Relaxed structures from a DFT study of the aqueous cleavage of the Si-O bond of Si(OH)3-OGa(OH)2(H2O) (a cluster model of a silicate of Ga) by OH⁻; 3 further explicit waters

They can include metastable forms and fragments. Learned potentials proposed many of the starting structures.

The products' complex (1 Ga, 14 H, 11 O and 1 Si atoms, charge -1, singlet), relaxed in B3LYP-D4 in a continuum of water:
27
pbc="F F F"
O 0.964 -1.661 2.531
Ga -0.23 -0.562 1.615
O 0.562 1.074 1.14
O -1.813 -0.132 2.483
O -0.641 -1.487 0.047
Si -0.632 1.199 -2.195
O -1.324 1.925 -3.49
O -1.724 0.068 -1.739
O -0.392 2.308 -1.015
O 2.517 0.238 -0.593
O 2.774 -2.276 0.595
O -3.437 0.881 0.465
O 0.788 0.517 -2.641
H 1.373 -1.214 3.288
H 0.776 1.626 1.907
H 2.401 -3.03 0.115
H -2.23 -0.91 2.882
H -0.846 2.646 -3.926
H -1.346 -0.605 -1.085
H -2.889 0.52 1.203
H 1.925 0.627 0.096
H 0.142 -1.921 -0.325
H 2.14 -2.109 1.343
H -0.049 1.937 -0.152
H -2.927 0.659 -0.339
H 1.47 0.372 -1.926
H 2.646 -0.689 -0.282

An intermediate (1 Ga, 14 H, 11 O and 1 Si atoms, charge -1, singlet), relaxed in B3LYP-D4 in a continuum of water:
27
pbc="F F F"
O -0.23 2.397 1.742
Ga 0.908 1.543 0.537
O 1.822 2.807 -0.453
O 1.906 0.449 1.665
O -0.214 0.511 -0.614
Si 0.434 -0.824 -1.71
O -0.535 -0.268 -2.969
O -0.279 -1.932 -0.642
O 1.929 -0.141 -1.345
O 0.104 -1.567 2.094
O -1.793 0.373 2.71
O 1.181 -2.032 -2.711
O -2.779 0.334 0.18
H -0.785 3.06 1.306
H 2.243 2.371 -1.208
H 0.817 -0.882 2.029
H 2.608 0.013 1.16
H -1.088 0.491 -2.738
H -0.112 -2.851 -0.898
H 2.678 -0.576 -1.774
H -1.169 -0.381 2.576
H -2.561 0.294 1.149
H -1.251 1.162 2.447
H 0.573 -2.489 -3.307
H -0.095 -1.756 1.148
H -3.144 -0.538 -0.033
H -1.168 0.434 -0.34

An intermediate (1 Ga, 14 H, 11 O and 1 Si atoms, charge -1, singlet), relaxed in B3LYP-D4 in a continuum of water:
27
pbc="F F F"
O 0.974 0.156 2.921
Ga -0.498 -0.016 1.806
O -2.077 -0.145 2.745
O -0.144 -1.8 1.082
O -0.54 1.174 0.436
Si -0.195 1.181 -1.18
O 1.41 1.874 -0.869
O 0.561 -0.118 -2.001
O -0.628 2.561 -2.067
O -1.786 0.374 -1.607
O 2.919 0.647 1.019
O 2.079 -1.63 -0.29
O -1.934 -2.14 -0.786
H 0.864 0.882 3.553
H -2.818 0.197 2.223
H 0.746 -1.825 0.594
H -0.846 -2.029 0.387
H 1.932 1.987 -1.676
H -0.073 -0.725 -2.41
H -1.487 2.459 -2.499
H -2.524 0.793 -1.143
H 2.294 0.527 1.774
H 2.384 1.142 0.339
H 1.619 -1.134 -1.012
H 2.53 -0.906 0.213
H -1.94 -1.188 -1.117
H -2.823 -2.3 -0.435
